Relaxed surfaces of Nb3ScC4 (Cmmm)

Miller indices refer to the conventional cell with roughly a = 6.4 Å, b = 9.0 Å, c = 3.2 Å. A slab's termination, or an adsorbate's site, needn't be the most stable one. Unless it was free, the lattice is the bulk crystal's, which may come from another functional.

A (201) slab (16 C, 12 Nb and 4 Sc atoms), relaxed in r2SCAN:
32
Lattice="6.371 0 0 0.0142 6.371 0 0 0 21.7356" pbc="T T F"
C 4.74 4.73 7.435
Sc 6.369 6.355 7.45
C 1.616 1.613 7.487
C 4.745 1.61 7.491
C 1.621 4.741 7.491
Nb 3.19 3.183 7.622
Nb 6.364 3.176 7.639
Nb 3.191 6.357 7.639
C 0.011 0.011 9.729
C 3.169 0.001 9.698
C 0.008 3.169 9.698
C 3.166 3.159 9.658
Nb 4.817 1.545 9.79
Nb 1.578 1.574 9.753
Nb 1.556 4.813 9.79
Sc 4.787 4.776 9.78
Nb 3.144 0.04 11.945
Nb 0.047 3.144 11.945
Nb 0.011 0.011 11.982
C 1.578 1.575 12.006
C 4.791 1.585 12.037
Sc 3.188 3.18 11.955
C 1.596 4.788 12.037
C 4.808 4.798 12.078
Nb 4.784 1.599 14.097
Nb 1.61 4.78 14.097
Nb 4.784 4.773 14.114
C 6.354 3.215 14.244
C 3.23 6.347 14.244
C 6.358 6.344 14.249
Sc 1.605 1.602 14.286
C 3.234 3.227 14.3

A (201) slab with H added as an adsorbate (16 C, 1 H, 12 Nb and 4 Sc atoms), relaxed in r2SCAN with the first 16 atoms held:
33
Lattice="6.371 0 0 0.0142 6.371 0 0 0 21.7356" pbc="T T F"
C 1.616 1.613 6.237
C 4.745 1.61 6.241
C 1.621 4.741 6.241
C 4.74 4.73 6.185
Sc 6.369 6.355 6.2
Nb 3.19 3.183 6.372
Nb 6.364 3.176 6.389
Nb 3.191 6.357 6.389
C 3.169 0.001 8.448
C 0.008 3.169 8.448
C 3.166 3.159 8.408
C 0.011 0.011 8.479
Nb 4.817 1.545 8.54
Nb 1.578 1.574 8.503
Nb 1.556 4.813 8.54
Sc 4.787 4.776 8.53
Nb 0.015 0.015 10.713
Nb 3.133 0.052 10.679
Nb 0.059 3.134 10.679
Sc 3.184 3.177 10.721
C 1.591 1.588 10.761
C 4.794 1.585 10.782
C 1.597 4.79 10.782
C 4.799 4.788 10.832
Nb 4.839 1.546 12.826
Nb 1.557 4.835 12.827
Nb 4.81 4.8 12.833
Sc 1.609 1.606 13.006
C 6.366 3.234 13.004
C 3.248 6.359 13.004
C 6.368 6.354 13.021
C 3.228 3.221 13.131
H 3.1 3.073 14.235

A (201) slab (16 C, 12 Nb and 4 Sc atoms), relaxed in HSE06+D4 with the first 16 atoms held:
32
Lattice="6.371 0 0 0.0142 6.371 0 0 0 21.7356" pbc="T T F"
C 1.616 1.613 6.237
C 4.745 1.61 6.241
C 1.621 4.741 6.241
C 4.74 4.73 6.185
Sc 6.369 6.355 6.2
Nb 3.19 3.183 6.372
Nb 6.364 3.176 6.389
Nb 3.191 6.357 6.389
C 3.169 0.001 8.448
C 0.008 3.169 8.448
C 3.166 3.159 8.408
C 0.011 0.011 8.479
Nb 4.817 1.545 8.54
Nb 1.578 1.574 8.503
Nb 1.556 4.813 8.54
Sc 4.787 4.776 8.53
Nb 0.013 0.013 10.706
Nb 3.142 0.038 10.671
C 1.577 1.574 10.714
C 4.79 1.585 10.743
Nb 0.045 3.142 10.671
Sc 3.185 3.178 10.674
C 1.595 4.786 10.743
C 4.807 4.797 10.792
Nb 4.781 1.599 12.785
Nb 1.609 4.778 12.785
Nb 4.782 4.771 12.8
C 6.349 3.215 12.925
C 3.229 6.342 12.925
C 6.356 6.342 12.926
Sc 1.603 1.6 12.968
C 3.233 3.226 12.99

A (201) slab with H added as an adsorbate (16 C, 1 H, 12 Nb and 4 Sc atoms), relaxed in HSE06+D4 with the first 16 atoms held:
33
Lattice="6.371 0 0 0.0142 6.371 0 0 0 21.7356" pbc="T T F"
C 1.616 1.613 6.237
C 4.745 1.61 6.241
C 1.621 4.741 6.241
C 4.74 4.73 6.185
Sc 6.369 6.355 6.2
Nb 3.19 3.183 6.372
Nb 6.364 3.176 6.389
Nb 3.191 6.357 6.389
C 3.169 0.001 8.448
C 0.008 3.169 8.448
C 3.166 3.159 8.408
C 0.011 0.011 8.479
Nb 4.817 1.545 8.54
Nb 1.578 1.574 8.503
Nb 1.556 4.813 8.54
Sc 4.787 4.776 8.53
Nb 0.012 0.013 10.686
Nb 3.129 0.052 10.654
C 1.588 1.585 10.728
C 4.791 1.584 10.739
Nb 0.059 3.129 10.653
Sc 3.181 3.174 10.701
C 1.594 4.787 10.739
C 4.795 4.787 10.797
Nb 4.839 1.537 12.77
Nb 1.545 4.836 12.771
Nb 4.81 4.802 12.77
Sc 1.608 1.604 12.946
C 6.367 3.238 12.94
C 3.25 6.36 12.939
C 6.366 6.353 12.961
C 3.229 3.222 13.062
H 3.124 3.11 14.173
